Relaxed structures from a DFT study of Se on Si's site at the single Shockley stacking fault (3,1) on (0001) in SiC (P63mc); 4H polytype

They can include metastable forms, forms that only their symmetry keeps from distorting, and reference structures, such as a clean host or a free molecule. Many lattices were held, and may come from another functional. Learned potentials proposed many of the starting structures, and made any amorphous part.

A periodic cell with the fault and a point defect at one site (144 C, 1 Se and 143 Si atoms), relaxed in r2SCAN:
288
Lattice="9.2277 -5.3276 0 0 10.6552 0 -1.538 -0.8879 30.2142" pbc="T T T"
Si 4.613 -2.659 -0.002
Si 7.663 -2.624 0
Si 3.125 0.008 0.002
Si 6.154 0.003 -0.002
Si 7.677 2.622 -0.001
Si 1.569 2.703 0.002
Si 4.622 2.669 -0.002
Si 0.004 5.325 -0.002
Si 3.08 5.328 -0.002
Si 6.11 5.338 -0.001
Si 1.559 7.948 -0.001
C 4.617 -2.66 1.895
C 7.689 -2.659 1.896
C 3.084 0.006 1.897
C 6.156 0.003 1.896
C 1.547 2.668 1.897
C 4.62 2.668 1.896
C 7.696 2.662 1.895
C 0.005 5.328 1.895
C 3.081 5.33 1.896
C 6.154 5.334 1.896
C 1.541 7.989 1.896
C 0.006 0.004 2.112
Si 3.079 -1.773 2.52
Si 6.152 -1.771 2.523
Si 4.623 0.893 2.523
Si 7.695 0.886 2.523
Si 0.004 3.554 2.521
Si 3.085 3.557 2.523
Si 6.158 3.555 2.52
Si 1.542 6.213 2.523
Si 4.614 6.221 2.523
Si 7.671 -4.422 2.554
Si 1.567 0.905 2.555
Si 0.005 8.854 2.554
C 7.681 -4.43 4.434
C 3.078 -1.773 4.409
C 6.152 -1.773 4.412
C 1.556 0.899 4.435
C 4.62 0.893 4.412
C 7.695 0.887 4.412
C 0.004 3.553 4.409
C 3.083 3.555 4.412
C 6.158 3.555 4.409
C 1.541 6.215 4.412
C 4.616 6.22 4.412
C 0.004 8.867 4.434
Si 1.543 -0.886 5.048
Si 4.616 -0.883 5.042
Si 7.692 -0.888 5.042
Si 0.004 1.78 5.048
Si 6.158 1.779 5.042
Si 1.543 4.44 5.042
Si 4.62 4.444 5.042
Si 7.693 4.442 5.048
Si 3.077 7.106 5.042
Si 6.147 -3.544 5.054
Si 3.09 1.784 5.055
Si 0.004 7.095 5.054
C 6.151 -3.547 6.943
C 1.542 -0.886 6.939
C 4.616 -0.884 6.936
C 7.692 -0.888 6.936
C 0.003 1.778 6.939
C 3.084 1.781 6.944
C 6.157 1.778 6.936
C 1.542 4.44 6.936
C 4.618 4.443 6.936
C 7.693 4.441 6.939
C 0.003 7.1 6.943
C 3.077 7.106 6.936
Si 7.692 -4.437 7.56
Si 3.079 -1.774 7.56
Si 6.153 -1.773 7.561
Si 1.543 0.891 7.561
Si 4.62 0.891 7.562
Si 7.693 0.888 7.561
Si 0.003 3.554 7.56
Si 3.081 3.555 7.562
Si 6.155 3.554 7.56
Si 1.542 6.215 7.561
Si 4.615 6.218 7.561
Si 0.003 8.88 7.56
C 7.692 -4.437 9.446
C 3.079 -1.774 9.446
C 6.154 -1.773 9.447
C 1.541 0.89 9.446
C 4.618 0.89 9.448
C 7.692 0.889 9.447
C 0.003 3.554 9.446
C 3.079 3.555 9.447
C 6.154 3.553 9.446
C 1.542 6.217 9.447
C 4.616 6.217 9.447
C 0.003 8.881 9.446
Si 4.617 -2.662 10.076
Si 7.693 -2.661 10.076
Si 0.003 0.002 10.075
Si 3.079 0.002 10.076
Si 6.155 0.002 10.078
Si 1.541 2.666 10.076
Si 4.617 2.666 10.077
Si 7.693 2.665 10.076
Si 0.003 5.329 10.076
Si 3.079 5.33 10.078
Si 6.154 5.33 10.076
Si 1.541 7.993 10.076
C 4.616 -2.662 11.968
C 7.692 -2.662 11.968
C 0.002 0.002 11.968
C 3.078 0.002 11.968
C 6.154 0.002 11.969
C 1.54 2.665 11.968
C 4.616 2.665 11.969
C 7.692 2.665 11.968
C 0.002 5.329 11.968
C 3.078 5.329 11.969
C 6.153 5.329 11.968
C 1.54 7.993 11.968
Si 7.692 -4.438 12.59
Si 3.078 -1.774 12.591
Si 6.153 -1.774 12.591
Si 1.539 0.889 12.591
Si 4.616 0.889 12.591
Si 7.692 0.89 12.591
Si 0.002 3.553 12.591
Si 3.078 3.553 12.591
Si 6.154 3.553 12.591
Si 1.54 6.217 12.591
Si 4.616 6.217 12.592
Si 0.002 8.881 12.591
C 7.691 -4.438 14.477
C 3.077 -1.775 14.478
C 6.153 -1.775 14.478
C 1.539 0.889 14.478
C 4.615 0.889 14.478
C 7.691 0.889 14.478
C 0.001 3.553 14.478
C 3.077 3.553 14.478
C 6.153 3.553 14.478
C 1.539 6.217 14.478
C 4.615 6.217 14.478
C 0.001 8.881 14.478
Si 6.153 -3.55 15.102
Si 1.539 -0.887 15.102
Si 4.615 -0.887 15.102
Si 7.691 -0.887 15.102
Si 0.001 1.777 15.102
Si 3.077 1.777 15.102
Si 6.153 1.777 15.102
Si 1.539 4.441 15.102
Si 4.615 4.441 15.102
Si 7.691 4.441 15.102
Si 0.001 7.105 15.102
Si 3.077 7.105 15.102
C 6.153 -3.551 16.988
C 1.539 -0.887 16.988
C 4.615 -0.887 16.988
C 7.691 -0.887 16.988
C 0.001 1.777 16.988
C 3.077 1.777 16.989
C 6.153 1.777 16.988
C 1.539 4.441 16.989
C 4.615 4.441 16.989
C 7.691 4.441 16.989
C 0.001 7.105 16.988
C 3.077 7.104 16.988
Si 4.615 -2.663 17.617
Si 7.691 -2.663 17.618
Si 0.001 0.001 17.618
Si 3.077 0.001 17.617
Si 6.153 0.001 17.617
Si 1.539 2.665 17.617
Si 4.615 2.665 17.618
Si 7.691 2.665 17.618
Si 0.001 5.329 17.617
Si 3.077 5.329 17.617
Si 6.153 5.329 17.618
Si 1.539 7.992 17.617
C 4.615 -2.663 19.508
C 7.691 -2.663 19.509
C 0.001 0.001 19.51
C 3.077 0.001 19.508
C 6.153 0.001 19.508
C 1.539 2.664 19.508
C 4.615 2.665 19.509
C 7.691 2.665 19.509
C 0.001 5.329 19.508
C 3.077 5.328 19.508
C 6.153 5.328 19.509
C 1.539 7.992 19.509
Si 6.153 -3.551 20.137
Si 1.539 -0.887 20.138
Si 4.615 -0.887 20.135
Si 7.691 -0.887 20.137
Si 0.001 1.776 20.138
Si 3.077 1.777 20.137
Si 6.153 1.777 20.137
Si 1.539 4.44 20.135
Si 4.615 4.441 20.137
Si 7.691 4.44 20.138
Si 0.001 7.104 20.137
Si 3.077 7.104 20.137
C 6.152 -3.551 22.029
C 1.538 -0.887 22.03
C 4.614 -0.887 22.024
C 7.69 -0.888 22.028
C 0.001 1.776 22.03
C 3.077 1.777 22.028
C 6.152 1.776 22.029
C 1.538 4.44 22.024
C 4.614 4.44 22.029
C 7.69 4.44 22.031
C 0 7.104 22.029
C 3.076 7.104 22.028
Si 4.613 -2.661 22.649
Si 6.15 -0.002 22.649
Si 0.002 5.326 22.649
Si 3.074 5.327 22.65
Si 7.69 -2.664 22.653
Si 0.001 0.001 22.654
Si 3.078 0 22.65
Si 1.539 2.666 22.65
Si 4.614 2.664 22.653
Si 7.69 2.664 22.654
Si 6.152 5.328 22.654
Si 1.538 7.992 22.653
C 4.613 -2.659 24.534
C 7.691 -2.663 24.54
C 0.004 0.002 24.542
C 3.081 0.001 24.534
C 6.15 -0.003 24.534
C 1.541 2.668 24.534
C 4.615 2.665 24.54
C 7.691 2.662 24.541
C 0.004 5.325 24.534
C 3.072 5.328 24.534
C 6.151 5.33 24.541
C 1.539 7.993 24.54
Si 7.691 -4.438 25.17
Si 3.076 -1.773 25.17
Si 6.152 -1.777 25.17
Si 1.549 0.895 25.159
Si 4.617 0.889 25.17
Si 7.691 0.877 25.158
Si 0.003 3.551 25.17
Si 3.078 3.555 25.17
Si 6.153 3.552 25.171
Si 1.537 6.217 25.17
Si 4.605 6.222 25.158
Si 0.002 8.88 25.17
C 1.559 0.901 27.043
C 7.692 0.865 27.04
C 4.595 6.23 27.04
C 7.692 -4.44 27.068
C 3.074 -1.769 27.065
C 6.152 -1.781 27.065
C 4.623 0.891 27.065
C 0.005 3.547 27.065
C 3.082 3.559 27.065
C 6.156 3.555 27.069
C 1.534 6.218 27.065
C 0.001 8.882 27.068
Si 4.608 -2.657 27.689
Si 7.692 -2.663 27.694
Si 0.028 0.016 27.656
Si 3.086 0.007 27.689
Si 6.154 -0.008 27.689
Si 7.693 2.632 27.654
Si 1.549 2.67 27.689
Si 4.617 2.666 27.694
Si 0.003 5.32 27.689
Si 3.07 5.334 27.689
Si 6.126 5.346 27.655
Si 1.54 7.994 27.693
C 0.188 0.109 29.514
C 7.696 2.438 29.507
C 5.961 5.446 29.508
C 7.693 -2.667 29.585
C 4.595 -2.639 29.579
C 3.106 0.01 29.579
C 6.147 -0.027 29.578
C 1.562 2.685 29.579
C 4.623 2.669 29.585
C 0.012 5.299 29.579
C 3.051 5.337 29.578
C 1.537 7.996 29.585
Se -1.535 -0.886 30.196

A periodic cell with the fault and a point defect at one site (144 C, 1 Se and 143 Si atoms), relaxed in r2SCAN:
288
Lattice="9.2277 -5.3276 0 0 10.6552 0 -1.538 -0.8879 30.2142" pbc="T T T"
Si 4.614 -2.664 0
Si 3.052 -0.017 0.019
Si 6.131 0.01 0
Si 1.513 2.651 0.018
Si 4.616 2.664 -0.002
Si 0.001 5.327 0
Si 3.075 5.304 0.001
Se 8.918 5.149 0.104
C 4.628 -2.654 1.897
C 7.701 -2.648 1.892
C 3.093 0.007 1.912
C 6.166 0.014 1.898
C 1.554 2.674 1.912
C 4.634 2.674 1.895
C 7.723 2.679 1.889
C 0.016 5.334 1.897
C 3.096 5.332 1.898
C 6.182 5.348 1.889
C 1.558 7.992 1.892
C 0.065 0.037 2.097
Si 3.091 -1.771 2.527
Si 6.164 -1.762 2.523
Si 4.634 0.9 2.525
Si 7.71 0.898 2.52
Si 0.013 3.561 2.527
Si 3.098 3.562 2.525
Si 6.178 3.566 2.511
Si 1.556 6.218 2.523
Si 4.633 6.227 2.52
Si 7.699 -4.407 2.565
Si 1.597 0.922 2.581
Si 0.033 8.869 2.565
C 7.702 -4.422 4.439
C 3.092 -1.768 4.416
C 6.166 -1.765 4.413
C 4.633 0.9 4.415
C 7.708 0.897 4.411
C 0.016 3.56 4.416
C 3.097 3.561 4.415
C 6.173 3.563 4.405
C 1.555 6.221 4.413
C 4.631 6.226 4.411
C 0.022 8.88 4.439
C 1.577 0.91 4.457
Si 4.63 -0.877 5.045
Si 7.704 -0.879 5.044
Si 6.172 1.786 5.042
Si 1.556 4.447 5.045
Si 4.633 4.451 5.042
Si 3.092 7.111 5.044
Si 6.162 -3.537 5.054
Si 1.561 -0.876 5.058
Si 0.022 1.789 5.058
Si 3.107 1.793 5.066
Si 7.706 4.448 5.051
Si 0.018 7.104 5.054
C 6.162 -3.542 6.944
C 1.553 -0.881 6.947
C 4.627 -0.879 6.939
C 7.703 -0.881 6.938
C 0.015 1.784 6.947
C 6.168 1.784 6.936
C 1.553 4.445 6.939
C 4.63 4.448 6.936
C 7.704 4.447 6.941
C 0.014 7.106 6.944
C 3.089 7.11 6.938
C 3.098 1.788 6.953
Si 7.702 -4.432 7.564
Si 3.09 -1.77 7.564
Si 6.164 -1.767 7.563
Si 1.555 0.897 7.566
Si 4.631 0.896 7.566
Si 7.703 0.894 7.563
Si 0.013 3.56 7.564
Si 3.092 3.562 7.566
Si 6.165 3.559 7.562
Si 1.552 6.22 7.564
Si 4.626 6.223 7.563
Si 0.014 8.885 7.564
C 7.699 -4.435 9.449
C 3.086 -1.772 9.449
C 6.161 -1.771 9.449
C 7.699 0.892 9.449
C 0.009 3.557 9.449
C 6.161 3.556 9.448
C 1.548 6.22 9.449
C 4.623 6.22 9.449
C 0.009 8.884 9.449
C 1.548 0.893 9.451
C 4.626 0.892 9.451
C 3.086 3.558 9.451
Si 4.623 -2.66 10.079
Si 7.699 -2.659 10.078
Si 0.009 0.004 10.078
Si 3.086 0.004 10.079
Si 6.161 0.004 10.08
Si 1.547 2.669 10.079
Si 4.623 2.668 10.079
Si 7.698 2.668 10.078
Si 0.009 5.332 10.079
Si 3.085 5.333 10.08
Si 6.16 5.332 10.078
Si 1.547 7.995 10.078
C 4.62 -2.662 11.97
C 7.695 -2.662 11.97
C 0.006 0.002 11.97
C 3.082 0.002 11.97
C 6.158 0.002 11.971
C 1.544 2.666 11.97
C 4.619 2.666 11.971
C 7.695 2.666 11.97
C 0.006 5.33 11.97
C 3.081 5.33 11.971
C 6.157 5.33 11.97
C 1.544 7.994 11.97
Si 7.695 -4.438 12.593
Si 3.081 -1.774 12.593
Si 6.157 -1.774 12.593
Si 1.543 0.89 12.593
Si 4.619 0.89 12.593
Si 7.695 0.89 12.593
Si 0.005 3.554 12.593
Si 3.081 3.554 12.593
Si 6.157 3.553 12.593
Si 1.543 6.218 12.593
Si 4.619 6.217 12.593
Si 0.005 8.881 12.593
C 7.692 -4.44 14.479
C 3.078 -1.776 14.479
C 6.154 -1.776 14.479
C 1.54 0.888 14.479
C 4.616 0.888 14.479
C 7.692 0.888 14.479
C 0.002 3.552 14.479
C 3.078 3.552 14.479
C 6.154 3.552 14.479
C 1.54 6.216 14.479
C 4.616 6.215 14.479
C 0.002 8.879 14.479
Si 6.153 -3.552 15.103
Si 1.539 -0.888 15.103
Si 4.615 -0.888 15.103
Si 7.691 -0.888 15.103
Si 0.002 1.775 15.103
Si 3.077 1.776 15.103
Si 6.153 1.776 15.103
Si 1.539 4.439 15.103
Si 4.615 4.439 15.103
Si 7.691 4.439 15.103
Si 0.001 7.103 15.103
Si 3.078 7.103 15.103
C 6.15 -3.554 16.989
C 1.536 -0.89 16.989
C 4.612 -0.89 16.989
C 7.688 -0.89 16.989
C -0.002 1.774 16.989
C 3.074 1.774 16.989
C 6.15 1.774 16.989
C 1.536 4.437 16.989
C 4.612 4.437 16.989
C 7.688 4.438 16.989
C -0.002 7.102 16.989
C 3.074 7.101 16.989
Si 4.612 -2.666 17.618
Si 7.688 -2.666 17.618
Si -0.002 -0.003 17.618
Si 3.074 -0.002 17.618
Si 6.15 -0.002 17.618
Si 1.536 2.661 17.618
Si 4.612 2.661 17.618
Si 7.688 2.661 17.618
Si -0.002 5.325 17.618
Si 3.074 5.325 17.618
Si 6.15 5.325 17.618
Si 1.536 7.989 17.618
C 4.608 -2.668 19.508
C 7.684 -2.668 19.509
C -0.006 -0.005 19.509
C 3.069 -0.004 19.508
C 6.145 -0.005 19.509
C 1.532 2.659 19.508
C 4.608 2.659 19.509
C 7.684 2.659 19.509
C -0.006 5.323 19.508
C 3.07 5.323 19.509
C 6.146 5.323 19.509
C 1.532 7.987 19.509
Si 6.145 -3.556 20.137
Si 1.532 -0.893 20.137
Si 4.606 -0.892 20.136
Si 7.683 -0.893 20.136
Si -0.006 1.771 20.137
Si 3.069 1.771 20.138
Si 6.145 1.771 20.137
Si 1.531 4.433 20.136
Si 4.607 4.434 20.137
Si 7.683 4.435 20.137
Si -0.006 7.098 20.137
Si 3.069 7.098 20.136
C 6.142 -3.557 22.028
C 1.529 -0.895 22.029
C 4.601 -0.894 22.026
C 7.679 -0.894 22.027
C -0.01 1.77 22.029
C 3.066 1.769 22.03
C 6.142 1.769 22.028
C 1.528 4.43 22.026
C 4.604 4.432 22.029
C 7.68 4.433 22.028
C -0.009 7.096 22.028
C 3.066 7.096 22.027
Si 4.603 -2.668 22.649
Si -0.009 -0.006 22.65
Si 6.138 -0.008 22.649
Si -0.009 5.319 22.649
Si 3.063 5.319 22.649
Si 7.68 -2.669 22.651
Si 3.065 -0.006 22.655
Si 1.528 2.656 22.655
Si 4.604 2.657 22.654
Si 7.68 2.656 22.651
Si 6.141 5.321 22.651
Si 1.529 7.984 22.651
C 4.6 -2.667 24.533
C 7.679 -2.669 24.537
C -0.012 -0.008 24.534
C 3.061 -0.006 24.544
C 6.134 -0.012 24.532
C 1.526 2.653 24.544
C 4.601 2.656 24.541
C 7.679 2.652 24.537
C -0.009 5.316 24.533
C 3.058 5.317 24.532
C 6.137 5.323 24.537
C 1.529 7.983 24.537
Si 7.68 -4.445 25.161
Si 3.064 -1.782 25.172
Si 6.138 -1.786 25.169
Si 1.521 0.877 25.178
Si 4.601 0.88 25.173
Si 7.675 0.866 25.154
Si -0.01 3.543 25.172
Si 3.063 3.544 25.173
Si 6.14 3.544 25.165
Si 1.524 6.207 25.169
Si 4.589 6.213 25.154
Si -0.008 8.872 25.161
C 7.674 0.852 27.033
C 4.575 6.218 27.034
C 7.679 -4.44 27.051
C 3.063 -1.779 27.066
C 6.138 -1.788 27.065
C 1.513 0.872 27.081
C 4.6 0.88 27.069
C -0.008 3.54 27.066
C 3.063 3.542 27.069
C 6.149 3.549 27.062
C 1.521 6.209 27.065
C -0.005 8.869 27.051
Si 7.701 2.625 27.63
Si 6.124 5.355 27.629
Si 4.597 -2.669 27.689
Si 7.679 -2.67 27.691
Si -0.038 -0.023 27.692
Si 3.058 -0.006 27.697
Si 6.138 -0.014 27.688
Si 1.525 2.65 27.697
Si 4.609 2.66 27.686
Si -0.012 5.314 27.689
Si 3.058 5.322 27.688
Si 1.528 7.984 27.691
C 6.019 -5.163 29.461
C -1.461 7.793 29.462
C 7.689 -2.657 29.583
C 4.587 -2.636 29.582
C -0.05 -0.03 29.598
C 3.049 0.004 29.587
C 6.14 -0.015 29.58
C 1.529 2.637 29.587
C 4.624 2.669 29.573
C 0.012 5.289 29.582
C 3.057 5.323 29.58
C 1.545 7.986 29.583
Si 6.133 -3.489 30.202
Si 6.16 1.765 30.203
Si 4.609 4.451 30.204
Si 0.046 7.055 30.202

A periodic cell with the fault and a point defect at one site (144 C, 1 Se and 143 Si atoms), relaxed in r2SCAN:
288
Lattice="9.2277 -5.3276 0 0 10.6552 0 -1.538 -0.8879 30.2142" pbc="T T T"
Si 3.11 -0.012 0.003
Si 7.647 2.643 -0.002
Si 1.537 2.715 -0.002
Si 4.616 2.667 -0.002
Si 0 5.328 -0.002
Si 1.568 7.972 0.004
Se 0.477 -0.273 0.174
C 4.615 -2.662 1.888
C 7.689 -2.658 1.889
C 3.09 0.01 1.901
C 6.157 0.003 1.895
C 1.538 2.664 1.895
C 4.618 2.667 1.896
C 7.692 2.667 1.895
C 0.001 5.327 1.896
C 3.078 5.326 1.895
C 6.148 5.329 1.889
C 1.539 7.979 1.901
C 0.002 0.002 2.034
Si 7.653 -4.416 2.52
Si 3.079 -1.775 2.515
Si 6.152 -1.773 2.513
Si 4.628 0.895 2.524
Si 7.692 0.884 2.519
Si -0.005 3.551 2.518
Si 3.083 3.555 2.519
Si 6.152 3.56 2.518
Si 1.541 6.204 2.524
Si 4.613 6.218 2.513
Si 1.581 0.91 2.57
Si 0.005 8.835 2.57
C 7.69 -4.438 4.412
C 3.077 -1.775 4.407
C 6.153 -1.775 4.405
C 1.547 0.894 4.436
C 4.62 0.891 4.413
C 7.693 0.888 4.409
C 0.002 3.551 4.408
C 3.079 3.552 4.409
C 6.154 3.553 4.408
C 1.54 6.212 4.413
C 4.615 6.217 4.405
C 0.001 8.871 4.436
Si 6.15 -3.549 5.041
Si 4.617 -0.887 5.039
Si 7.69 -0.889 5.038
Si -0.002 1.78 5.046
Si 6.156 1.778 5.042
Si 1.54 4.437 5.042
Si 4.616 4.442 5.038
Si 7.686 4.442 5.046
Si 3.078 7.103 5.039
Si 1.545 -0.89 5.05
Si 3.088 1.782 5.053
Si 0.002 7.092 5.053
C 6.152 -3.551 6.934
C 1.54 -0.889 6.938
C 4.615 -0.888 6.933
C 7.691 -0.889 6.932
C 0 1.776 6.936
C 3.081 1.777 6.94
C 6.155 1.776 6.935
C 1.54 4.438 6.935
C 4.615 4.44 6.932
C 7.69 4.44 6.936
C 0.002 7.099 6.94
C 3.077 7.103 6.933
Si 7.689 -4.439 7.559
Si 3.079 -1.777 7.559
Si 6.153 -1.776 7.557
Si 1.54 0.889 7.559
Si 4.618 0.887 7.559
Si 7.691 0.886 7.56
Si 0.001 3.552 7.558
Si 3.078 3.553 7.56
Si 6.152 3.552 7.558
Si 1.541 6.213 7.56
Si 4.615 6.215 7.557
Si 0.001 8.878 7.559
C 7.69 -4.44 9.444
C 3.077 -1.777 9.444
C 6.153 -1.776 9.443
C 1.539 0.888 9.444
C 4.616 0.887 9.445
C 7.69 0.887 9.445
C 0.001 3.551 9.444
C 3.077 3.552 9.445
C 6.152 3.551 9.444
C 1.54 6.214 9.445
C 4.615 6.215 9.443
C 0.001 8.879 9.444
Si 4.615 -2.665 10.075
Si 7.69 -2.664 10.074
Si 0.001 0 10.075
Si 3.077 -0.001 10.075
Si 6.153 -0.001 10.076
Si 1.539 2.664 10.075
Si 4.615 2.663 10.075
Si 7.69 2.663 10.075
Si 0.001 5.327 10.075
Si 3.078 5.327 10.076
Si 6.152 5.327 10.074
Si 1.539 7.991 10.074
C 4.615 -2.665 11.967
C 7.69 -2.664 11.966
C 0 -0.001 11.966
C 3.076 -0.001 11.966
C 6.152 -0.001 11.967
C 1.538 2.663 11.966
C 4.614 2.663 11.967
C 7.69 2.663 11.966
C 0.001 5.327 11.967
C 3.077 5.327 11.967
C 6.152 5.327 11.966
C 1.538 7.991 11.966
Si 7.69 -4.44 12.59
Si 3.076 -1.776 12.59
Si 6.152 -1.777 12.591
Si 1.538 0.887 12.59
Si 4.614 0.887 12.59
Si 7.69 0.887 12.59
Si 0 3.551 12.59
Si 3.076 3.551 12.59
Si 6.152 3.551 12.59
Si 1.538 6.215 12.59
Si 4.614 6.215 12.591
Si 0 8.879 12.59
C 7.69 -4.44 14.476
C 3.076 -1.776 14.476
C 6.152 -1.776 14.477
C 1.538 0.888 14.477
C 4.614 0.888 14.476
C 7.69 0.888 14.477
C 0 3.552 14.477
C 3.076 3.552 14.477
C 6.152 3.552 14.477
C 1.538 6.216 14.476
C 4.614 6.216 14.477
C 0 8.88 14.477
Si 6.152 -3.552 15.102
Si 1.538 -0.888 15.102
Si 4.614 -0.888 15.101
Si 7.69 -0.888 15.102
Si 0 1.776 15.102
Si 3.076 1.776 15.102
Si 6.152 1.776 15.102
Si 1.538 4.44 15.102
Si 4.614 4.44 15.102
Si 7.69 4.44 15.102
Si 0 7.104 15.102
Si 3.076 7.104 15.102
C 6.151 -3.551 16.988
C 1.537 -0.887 16.988
C 4.613 -0.887 16.988
C 7.689 -0.887 16.988
C -0.001 1.776 16.988
C 3.075 1.776 16.988
C 6.151 1.777 16.988
C 1.537 4.44 16.988
C 4.613 4.44 16.988
C 7.689 4.44 16.988
C -0.001 7.104 16.988
C 3.075 7.104 16.988
Si 4.612 -2.663 17.618
Si 7.688 -2.663 17.618
Si -0.001 0.001 17.618
Si 3.075 0.001 17.618
Si 6.151 0.001 17.618
Si 1.537 2.664 17.618
Si 4.613 2.664 17.618
Si 7.689 2.664 17.618
Si -0.001 5.328 17.618
Si 3.075 5.328 17.618
Si 6.151 5.328 17.618
Si 1.537 7.992 17.618
C 4.611 -2.663 19.508
C 7.687 -2.663 19.509
C -0.003 0.001 19.509
C 3.073 0.001 19.508
C 6.149 0.001 19.508
C 1.535 2.665 19.508
C 4.611 2.665 19.509
C 7.687 2.665 19.509
C -0.003 5.329 19.509
C 3.073 5.329 19.508
C 6.149 5.329 19.509
C 1.535 7.993 19.509
Si 6.149 -3.55 20.138
Si 1.535 -0.887 20.138
Si 4.611 -0.887 20.137
Si 7.687 -0.887 20.138
Si -0.003 1.777 20.138
Si 3.073 1.777 20.138
Si 6.149 1.777 20.138
Si 1.535 4.441 20.137
Si 4.611 4.441 20.138
Si 7.687 4.441 20.139
Si -0.003 7.105 20.138
Si 3.073 7.105 20.138
C 6.148 -3.549 22.028
C 1.534 -0.886 22.03
C 4.61 -0.886 22.027
C 7.686 -0.886 22.029
C -0.004 1.778 22.03
C 3.072 1.778 22.029
C 6.148 1.778 22.03
C 1.534 4.441 22.027
C 4.609 4.441 22.028
C 7.686 4.442 22.03
C -0.004 7.105 22.03
C 3.072 7.105 22.03
Si 4.61 -2.661 22.653
Si 7.685 -2.661 22.654
Si -0.004 0.002 22.654
Si 3.074 0.002 22.652
Si 6.147 0.001 22.653
Si 1.535 2.667 22.653
Si 4.609 2.666 22.654
Si 7.686 2.666 22.654
Si -0.003 5.328 22.652
Si 3.071 5.329 22.653
Si 6.147 5.33 22.652
Si 1.535 7.993 22.654
C 4.61 -2.659 24.537
C 7.685 -2.66 24.539
C -0.004 0.004 24.542
C 3.075 0.003 24.537
C 6.147 0.001 24.539
C 1.535 2.668 24.539
C 4.609 2.667 24.54
C 7.685 2.666 24.542
C -0.002 5.328 24.538
C 3.07 5.329 24.537
C 6.145 5.332 24.535
C 1.535 7.994 24.542
Si 7.679 -4.435 25.169
Si 3.074 -1.772 25.172
Si 6.147 -1.774 25.173
Si 1.541 0.893 25.164
Si 4.612 0.892 25.172
Si 7.687 0.884 25.164
Si -0.003 3.553 25.172
Si 3.073 3.556 25.173
Si 6.143 3.56 25.169
Si 1.534 6.216 25.172
Si 4.606 6.221 25.17
Si -0.003 8.882 25.167
C 7.679 -4.434 27.059
C 3.074 -1.77 27.064
C 6.149 -1.775 27.067
C 1.548 0.896 27.056
C 4.615 0.892 27.066
C 7.69 0.878 27.056
C -0.001 3.551 27.066
C 3.075 3.556 27.067
C 6.143 3.561 27.059
C 1.533 6.217 27.064
C 4.605 6.223 27.051
C -0.005 8.884 27.068
Si -0.004 0.022 27.637
Si 7.671 2.659 27.636
Si 4.61 -2.665 27.693
Si 7.687 -2.663 27.693
Si 3.081 0.002 27.693
Si 6.149 -0.001 27.69
Si 1.54 2.669 27.69
Si 4.614 2.669 27.693
Si 0.002 5.325 27.694
Si 3.076 5.334 27.693
Si 6.141 5.336 27.719
Si 1.543 7.991 27.686
C 0.124 0.104 29.504
C 7.665 2.509 29.504
C 6.074 5.375 29.549
C 7.683 -2.658 29.583
C 4.612 -2.649 29.582
C 3.098 0.007 29.583
C 6.153 -0.008 29.581
C 1.548 2.671 29.582
C 4.608 2.671 29.583
C 0.007 5.309 29.583
C 3.064 5.325 29.582
C 1.554 7.985 29.567
Si 3.088 -3.556 30.199
Si 6.145 -3.573 30.196
Si 4.619 -0.89 30.21
Si 1.544 4.44 30.21
Si 4.631 4.461 30.196
